Relaxed structures: amorphous Ta72Zn13Ba8Hf7 oxide

A learned potential made each cell by melting and quenching, and DFT then relaxed it at 0 K.

A cell of the glass, with its volume free (Ba3Hf2O66Ta22Zn4), relaxed in r2SCAN+rVV10:
97
Lattice="10.9591 0 0 0 10.9591 0 0 0 10.9591" pbc="T T T"
Ta 10.459 10.323 0.101
O 1.237 6.678 0.175
O 4.022 9.32 0.393
O 5.616 4.498 0.495
Ta 2.569 8.031 0.52
O 2.814 2.984 0.782
O 3.82 6.572 0.914
Ta 9.65 2.776 0.968
O 8.829 9.851 0.987
O 2.737 0.371 1.148
O 6.457 9.764 1.1
Ta 4.954 10.844 1.086
O 8.11 3.782 1.326
Ta 5.668 6.584 1.382
O 7.851 7.215 1.443
O 0.431 3.346 1.606
O 6.177 1.565 1.765
O 0.21 10.668 1.779
Ta 6.394 3.373 2.304
O 2.158 8.566 2.324
O 9.522 1.809 2.538
Ta 2.1 3.344 2.566
O 10.864 6.624 2.719
O 5.405 7.91 2.653
O 6.124 5.351 2.788
O 2.302 5.123 2.884
O 4.548 10.517 2.936
Hf 1.915 10.648 2.869
Ta 9.065 7.102 2.956
O 4.562 3.186 3.099
Ba 7.777 10.864 3.176
O 2.674 1.583 3.524
O 9.162 8.789 3.627
Ta 1.485 6.819 3.936
O 7.286 3.318 3.97
Ta 4.37 8.767 4.066
Zn 10.538 1.818 4.188
O 0.864 3.259 4.274
O 8.387 6.123 4.318
O 3.329 7.204 4.402
O 0.548 0.075 4.508
O 2.811 9.862 4.517
Ta 4.465 2 4.706
Zn 6.7 5.357 4.711
O 6.146 1.114 4.792
O 0.758 8.213 4.827
Zn 10.332 9.499 4.999
O 8.98 1.404 5.238
O 0.994 5.613 5.308
O 5.557 8.902 5.374
O 3.306 3.531 5.507
Ta 7.493 2.261 5.876
O 5.609 3.172 5.895
Hf 2.028 10.952 6.031
O 3.729 0.938 6.057
Ta 1.454 3.939 6.06
O 5.508 5.772 6.139
O 1.265 1.937 6.509
O 9.213 9.156 6.49
O 8.283 3.754 6.837
Ta 4.523 4.431 7.007
O 2.841 9.289 7.01
O 2.673 4.913 7.339
O 7.279 1.12 7.427
O 0.168 3.847 7.561
O 0.799 10.842 7.732
Ba 5.349 7.979 7.842
Ta 9.499 8.617 8.189
Ta 0.499 1.72 8.339
O 0.42 8.21 8.321
O 9.588 2.034 8.405
O 4.997 3.088 8.374
Ta 9.361 4.385 8.417
O 9.802 6.22 8.383
O 4.986 5.455 8.733
Ta 2.023 9.272 8.669
O 7.775 8.142 8.845
O 9.532 10.385 9.03
O 2.071 2.584 9.069
Ta 8.011 0.912 9.166
O 7.627 4.942 9.151
O 2.915 10.857 9.251
O 3.033 7.871 9.435
Ta 6.092 4.052 9.651
O 7.044 10.379 9.766
O 7.107 2.412 9.879
Ba 2.614 4.957 9.983
Zn 10.76 6.785 9.999
O 0.652 0.945 10.213
O 9.995 3.92 10.154
O 9.675 8.328 10.436
Ta 2.78 1.385 10.487
O 4.657 1.2 10.618
O 1.175 9.324 10.649
O 6.145 7.473 10.691
Ta 7.647 8.721 10.799
O 9.215 1.17 10.906

A cell of the glass, with its volume free (Ba2Hf2O70Ta24Zn4), relaxed in r2SCAN+rVV10:
102
Lattice="11.1518 0 0 0 11.1518 0 0 0 11.1518" pbc="T T T"
O 6.567 5.583 0.625
O 5.693 8.486 0.627
O 8.755 3.702 0.703
O 4.022 4.563 0.689
O 9.54 1.11 0.845
Ba 7.618 10.643 0.806
O 1.442 5.27 0.939
Ta 2.315 3.585 1.082
O 8.301 8.008 1.078
O 3.505 1.967 1.354
O 1.973 8.952 1.383
Ta 4.071 9.04 1.399
O 4.44 10.993 1.481
O 0.607 2.876 1.722
Ta 1.397 7.058 1.69
O 6.119 2.951 1.842
O 3.696 7.044 1.859
Ta 9.944 2.387 1.996
Ta 7.366 4.534 2.114
O 10.812 7.319 2.101
O 9.895 9.762 2.323
O 8.478 5.947 2.547
Ta 5.013 1.678 2.816
O 2.929 3.974 2.94
Ta 8.859 7.925 2.928
O 5.82 5.255 3.101
Ta 3.982 5.578 3.118
O 7.476 9.164 3.076
O 6.418 0.578 3.168
O 8.613 3.283 3.187
O 4.388 9.341 3.227
O 10.427 1.179 3.444
O 1.901 6.589 3.511
O 1.453 10.228 3.695
Ta 10.757 10.452 3.814
O 3.594 0.811 3.96
Zn 6.157 9.997 4.034
O 5.143 2.874 4.37
O 9.971 8.691 4.525
O 7.962 7.172 4.564
Ta 3.156 10.218 4.723
O 3.9 5.748 4.954
Ba 1.65 2.482 5.118
Zn 8.95 3.546 5.094
O 3.243 8.387 5.154
Ta 2.128 6.834 5.521
O 5.028 10.36 5.662
O 10.762 10.838 5.732
O 7.322 4.187 5.789
O 1.301 5.178 5.856
O 10.512 3.245 6.019
O 9.932 6.118 6.042
Ta 8.96 7.737 6.003
Ta 5.478 3.652 6.064
O 0.889 8.158 6.128
O 7.643 9.315 6.248
O 2.173 10.69 6.28
O 5.622 7.556 6.43
O 3.631 3.432 6.697
Ta 5.948 9.405 6.999
Ta 0.532 9.841 7.071
O 5.982 2.233 7.173
Hf 10.924 4.801 7.199
O 5.599 5.167 7.382
O 2.862 6.818 7.385
Zn 7.61 5.23 7.525
O 10.005 8.86 7.511
O 8.205 7.073 7.713
O 1.561 1.996 7.937
Ta 4.676 6.859 7.928
O 9.187 4.252 8.282
O 6.351 10.845 8.262
O 4.82 8.689 8.45
O 1.339 4.474 8.517
O 11.041 11.143 8.487
Hf 3.003 3.346 8.564
O 10.929 6.549 8.616
O 1.692 9.219 8.62
Ta 5.867 1.344 8.908
O 3.866 1.011 9.009
Ta 9.566 7.731 9.137
Zn 1.712 6.253 9.171
O 3.695 5.34 9.263
Ta 0.647 1.39 9.419
O 7.711 1.802 9.523
O 4.879 3.154 9.549
O 5.736 6.629 9.65
O 7.031 4.336 9.685
O 7.82 8.755 9.738
O 10.469 2.585 9.893
Ta 8.638 3.383 9.896
O 8.726 6.39 10.229
O 10.683 8.877 10.324
Ta 5.245 4.833 10.385
Ta 1.392 9.257 10.439
O 2.224 2.582 10.485
O 1.5 0.157 10.732
O 1.82 7.387 10.72
O 3.473 9.849 10.739
O 5.575 0.886 10.786
Ta 7.172 7.414 10.885
Ta 3.65 0.649 10.959

A cell of the glass, with its volume free (Ba3Hf3O68Ta22Zn4), relaxed in r2SCAN+rVV10:
100
Lattice="11.2488 0 0 0 11.2488 0 0 0 11.2488" pbc="T T T"
O 6.815 0.454 0.019
O 3.401 0.908 0.128
O 3.394 7.145 0.327
O 1.524 10.489 0.255
O 0.293 4.229 0.528
O 8.916 5.502 0.468
O 10.087 9.05 0.495
O 7.567 7.581 0.625
Ta 5.171 11.111 0.657
O 3.488 3.928 0.946
Ta 6.961 5.609 1.009
O 9.034 0.499 1.145
O 1.079 1.841 1.07
Ta 7.669 1.884 1.206
O 1.11 8.158 1.435
O 5.886 9.59 1.623
O 5.618 1.548 1.747
O 9.31 3.003 1.654
Ta 1.595 3.666 1.733
O 5.429 6.467 1.748
O 6.532 3.861 1.826
Ta 2.003 0.38 1.855
Ta 3.543 6.423 2.118
O 3.688 10.73 2.09
O 0.063 10.809 2.052
Ta 4.731 3.178 2.319
O 1.871 5.505 2.266
Zn 7.467 8.643 2.289
O 10.136 7.053 2.451
Ta 10.938 8.85 2.473
O 3.039 2.187 2.636
O 7.592 6.671 3.048
O 9.051 9.418 2.996
Zn 9.286 0.07 3.075
Zn 4.502 9.291 3.077
O 7.899 1.661 3.303
O 4.212 4.825 3.307
O 3.375 7.795 3.272
O 0.88 3.37 3.531
O 1.715 0.412 3.77
Ta 9.156 6.173 3.887
O 8.742 4.33 4.007
O 5.172 2.714 4.188
O 0.32 9.258 4.232
Zn 2.369 2.05 4.56
O 11.177 5.843 4.557
O 10.042 0.883 4.741
Ta 8.835 2.529 4.738
O 5.209 9.959 4.682
Ta 4.557 4.14 5.258
Ta 0.614 4.311 5.275
Hf 0.537 11.049 5.318
O 2.681 3.877 5.388
O 5.429 5.788 5.475
O 8.953 7.008 5.549
O 10.376 3.357 5.756
O 3.736 7.966 5.994
O 7.586 2.526 6.058
O 2.41 10.292 6.068
Ba 1.219 7.834 6.244
Ta 4.277 9.934 6.235
O 1.288 1.603 6.273
O 5.101 3.298 6.837
O 4.916 0.409 6.862
Ta 5.179 7.074 6.903
O 10.966 10.235 6.939
O 1.038 5.164 6.953
O 8.614 9.231 7.217
Ta 6.206 1.668 7.383
O 7.028 6.747 7.523
Ta 8.768 7.442 7.461
O 5.404 8.95 7.534
O 7.695 0.45 7.606
O 10.314 1.405 7.82
O 10.548 6.77 7.82
Ta 9.398 10.956 7.911
Ta 0.929 1.692 8.179
O 4.358 6.238 8.244
O 2.797 1.053 8.579
O 1.158 3.423 8.816
Ta 0.337 5.359 8.789
O 5.847 2.079 9.064
O 10.024 4.515 9.401
O 2.291 9.087 9.444
O 0.743 0.239 9.5
Ba 4.056 3.932 9.486
O 8.634 7.636 9.46
O 1.937 6.01 9.555
O 9.494 10.564 9.685
Ta 2.672 10.961 9.949
Ba 5.672 7.963 10.1
O 4.531 10.254 10.303
O 11.074 6.809 10.39
O 10.399 1.915 10.549
O 6.172 5.39 10.663
Hf 1.687 7.699 10.763
O 7.875 2.942 10.901
Ta 9.758 3.55 11.126
Ta 9.383 7.385 11.129
Hf 10.661 0.008 11.221

A cell of the glass, with its volume free (Ba2Hf2O70Ta24Zn4), relaxed in r2SCAN+rVV10:
102
Lattice="11.2548 0 0 0 11.2548 0 0 0 11.2548" pbc="T T T"
Ta 9.816 1.78 0.021
O 4.101 6.818 0.005
O 6.039 10.282 0.101
Ta 5.11 8.58 0.153
O 10.673 0.105 0.278
Ta 0.432 9.786 0.462
O 8.562 3.079 0.61
O 8.156 0.54 0.666
O 5.798 1.742 0.833
O 9.222 6.712 0.927
Ta 3.949 2.484 0.994
Ta 6.931 3.642 1.537
O 2.196 3.419 1.62
O 11.128 5.213 1.576
O 10.708 2.345 1.833
O 1.745 9.797 1.816
O 10.326 9.319 1.857
O 5.069 3.896 1.986
O 4.486 8.685 1.953
Zn 6.822 0.578 2.194
O 7.597 5.188 2.322
Ta 0.681 3.668 2.61
O 3.561 1.647 2.7
Ta 9.466 5.92 2.699
O 7.412 2.346 2.896
Ta 2.909 8.819 3.045
O 2.387 7.027 3.064
Zn 9.265 2.331 3.248
O 10.904 0.152 3.48
O 9.861 4.246 3.483
O 6.229 10.674 3.497
O 10.726 7.207 3.554
Ta 10.679 9.563 3.634
O 3.569 10.604 3.83
O 1.055 4.869 3.975
Ba 4.712 5.609 4.03
O 1.26 2.135 4.156
O 8.89 9.281 4.183
O 8.461 6.463 4.326
Ta 3.008 1.122 4.389
O 6.212 7.873 4.391
O 1.189 8.984 4.382
Hf 1.147 6.738 4.717
O 3.857 8.362 4.68
Ta 5.316 9.695 4.736
O 9.625 2.001 5.129
O 6.42 4.001 5.236
Ta 7.911 8.064 5.176
Ta 11.185 0.999 5.337
O 4.256 2.105 5.339
O 1.834 0.199 5.672
O 10.732 10.428 5.755
O 2.451 5.472 5.92
Ba 9.124 4.535 6.091
O 6.912 9.563 6.062
O 4.684 10.723 6.216
Ta 5.897 2.616 6.302
O 11.025 6.461 6.449
O 1.799 7.74 6.55
Hf 1.277 9.637 6.609
O 6.849 0.95 6.677
O 8.604 7.498 6.846
O 0.038 1.564 7.226
O 0.236 4.128 7.355
Ta 1.5 5.713 7.499
O 7.487 3.269 7.58
O 4.978 3.303 7.741
Ta 5.982 10.379 7.67
Zn 8.269 1.439 7.896
Ta 10.16 7.572 8.005
O 11.046 9.159 7.951
O 2.638 10.047 7.988
O 5.416 8.711 8.149
Zn 3.559 8.347 8.45
Ta 0.922 2.737 8.512
O 2.358 1.477 8.647
O 2.235 4.243 8.681
O 2.74 6.679 8.728
O 7.595 5.549 8.755
O 7.437 10.744 8.919
O 4.953 0.144 9.008
Ta 6.329 4.055 9.029
O 0.13 6.42 8.954
O 4.985 5.409 9.057
O 9.08 7.628 9.552
Ta 3.07 11.232 9.579
O 8.876 1.377 9.663
O 6.451 2.265 9.768
O 11.215 2.603 10.113
Ta 3.411 5.471 10.159
O 3.806 9.314 10.287
O 1.47 10.458 10.301
O 9.681 5.111 10.359
Ta 6.913 0.556 10.472
Ta 8.021 6.249 10.489
O 3.918 3.722 10.804
O 1.593 5.443 10.948
O 6.808 4.678 10.969
Ta 11.118 6.128 11.039
O 6.681 7.542 11.025
O 0.237 8.004 11.123
O 3.36 0.99 11.198

A cell of the glass, with its volume free (Ba3Hf2O66Ta22Zn4), relaxed in r2SCAN+rVV10:
97
Lattice="10.9953 0 0 0 10.9953 0 0 0 10.9953" pbc="T T T"
Zn 8.718 0.066 0.016
O 0.455 2.25 0
O 6.79 10.603 0.199
Ta 9.11 6.436 0.266
O 10.779 7.522 0.473
O 3.55 10.822 0.462
O 5.301 8.424 0.818
Ta 5.365 0.739 0.914
O 8.976 3.295 0.962
O 5.514 4.7 1.119
Hf 3.506 8.91 1.333
O 1.314 9.497 1.334
O 4.299 2.298 1.691
O 9.281 0.592 1.802
O 6.762 1.828 1.765
O 1.453 3.99 1.825
O 8.603 6.094 1.998
Ba 1.523 1.194 2.191
Ta 5.678 3.519 2.419
Ta 0.578 7.913 2.355
O 9.881 8.817 2.495
Ta 8.731 2.38 2.588
O 0.253 6.107 2.622
O 4.929 10.649 2.569
O 2.684 7.81 2.886
O 10.427 2.818 3.209
O 7.549 3.838 3.171
O 7.37 9.733 3.223
Ta 9.181 10.301 3.372
Ta 0.805 4.337 3.472
O 4.603 4.332 3.812
Ta 8.353 5.898 3.914
Ta 6.206 0.075 4.019
O 10.767 0.355 4.007
O 8.019 1.032 4.026
O 6.509 6.374 3.968
O 2.227 3.067 4.06
O 5.422 1.876 4.18
O 0.709 8.344 4.215
O 1.958 5.58 4.413
O 9.932 4.822 4.505
O 3.1 0.802 4.796
O 9.206 7.294 4.788
Ta 2.436 7.314 4.865
Ta 3.866 2.783 4.964
O 9.313 9.808 5.289
O 7.758 4.902 5.546
Ta 5.683 5.487 5.496
O 4.091 6.593 5.607
O 5.837 10.317 5.607
O 3.029 9.052 5.711
Hf 10.311 0.557 5.976
Ta 10.488 8.219 5.991
O 0.423 3.734 6.14
O 5.211 3.792 6.089
O 9.096 2.278 6.238
Ta 2.417 10.78 6.178
O 1.158 7.199 6.336
Ta 9.506 4.246 6.385
O 0.597 9.876 6.373
O 3.009 2.93 6.645
O 1.072 1.188 6.77
O 6.225 6.219 7.149
O 9.912 5.67 7.429
O 3.705 0.134 7.494
Zn 5.912 10.399 7.541
O 9.626 8.19 7.557
O 9.249 0.279 7.699
Ta 1.44 3.07 7.671
O 6.544 1.232 7.767
O 7.905 3.87 7.935
Ta 8.185 1.882 8.015
Ba 3.439 7.404 8.318
O 10.483 3.028 8.433
O 1.807 4.7 8.571
Zn 0.27 5.913 8.731
O 7.197 9.448 8.652
Zn 9.089 9.588 8.65
Ta 6.634 5.273 8.791
O 0.823 7.704 9.007
O 2.418 1.931 9.092
O 5.196 4.328 9.154
O 4.759 9.681 9.28
Ta 3.468 0.353 9.436
O 5.89 7.005 9.53
O 1.901 10.235 9.453
O 8.645 1.777 9.904
O 4.903 1.443 10.179
O 7.902 5.385 10.237
Ta 6.352 8.705 10.226
O 10.164 9.952 10.248
Ta 10.077 3.168 10.372
O 10.442 5.116 10.429
Ta 0.818 8.941 10.362
Ba 3.222 4.007 10.838
O 8.119 7.979 10.807
O 2.64 7.939 10.875

A cell of the glass, with its volume free (Ba2Hf2O66Ta22Zn5), relaxed in r2SCAN+rVV10:
97
Lattice="10.9228 0 0 0 10.9228 0 0 0 10.9228" pbc="T T T"
O 4.743 10.433 0.032
Ta 8.762 10.67 0.176
O 10.522 6.557 0.325
O 6.881 4.779 0.358
O 7.861 1.904 0.457
O 1.201 3.198 0.599
O 4.775 6.411 0.644
O 10.253 0.86 0.805
Ta 8.506 5.615 0.782
O 9.907 4.259 0.914
Ta 0.882 5.108 1.057
O 1.875 7.089 1.218
O 7.393 10.138 1.218
Ta 3.255 2.768 1.31
O 2.797 4.821 1.541
O 7.978 7.293 1.531
Zn 5.683 0.181 1.577
Zn 9.357 2.519 1.585
O 4.86 2.061 1.75
O 0.027 9.091 1.741
O 1.945 1.189 1.956
Ta 3.536 6.686 2.052
O 8.071 5.048 2.727
O 0.62 5.017 2.92
O 4.064 8.3 2.901
O 10.341 2.163 3.172
Ta 7.546 6.771 3.343
O 2.828 3.096 3.365
O 5.969 0.42 3.456
O 5.692 6.398 3.517
Ta 10.584 9.093 3.511
Ta 1.468 1.382 3.782
O 3.181 5.893 3.815
O 9.529 7.289 3.824
O 8.886 9.992 3.822
O 6.822 8.585 3.999
O 1.251 8.228 4.102
O 0.353 10.792 4.067
Ba 5.601 2.975 4.228
Ta 1.899 4.58 4.428
O 7.949 1.719 4.575
Ta 5.002 8.035 4.635
Ta 7.234 10.559 4.578
O 2.748 0.524 4.778
Ta 9.605 2.533 4.895
O 0.901 2.901 4.946
O 9.448 4.369 5.271
O 0.73 5.977 5.322
O 7.776 6.373 5.347
Ta 9.775 6.293 5.547
O 3.354 8.496 5.536
O 5.387 9.772 5.478
Ta 1.513 8.025 6.013
O 10.452 8.123 6.075
O 4.71 1.318 6.167
O 2.68 4.545 6.152
O 5.476 7.041 6.256
O 10.084 1.634 6.437
Hf 3.591 10.523 6.385
O 7.647 10.676 6.389
O 5.497 3.728 6.717
O 1.62 9.689 6.87
Ta 7.073 6.757 7.285
O 9.144 6.268 7.408
O 2.219 6.833 7.363
Ta 4.76 2.414 7.708
Ba 9.946 10.18 7.652
O 0.289 4.67 7.775
Zn 6.387 10.149 7.805
Zn 10.428 2.865 7.875
O 7.375 8.431 7.863
Ta 2.305 4.91 8.038
O 3.302 0.635 8.184
O 4.472 9.411 8.193
O 3.078 3.253 8.329
O 6.059 1.091 8.462
Zn 3.751 7.634 8.497
O 8.674 3.041 8.684
O 6.312 5.988 8.778
O 0.13 7.72 8.92
O 3.82 5.748 8.977
Ta 10.42 6.011 9.091
O 0.315 1.705 9.161
O 5.895 3.345 9.281
O 8.156 0.269 9.382
Ta 7.38 2.134 9.545
O 8.695 5.774 9.786
Ta 3.384 10.405 9.761
O 1.248 5.312 9.862
O 2.705 8.531 9.933
Ta 5.272 5.073 10.209
O 9.805 9.307 10.412
O 1.418 10.407 10.477
O 2.95 1.449 10.644
Ta 0.985 1.367 10.807
O 4.084 3.803 10.83
Hf 0.768 8.429 10.82
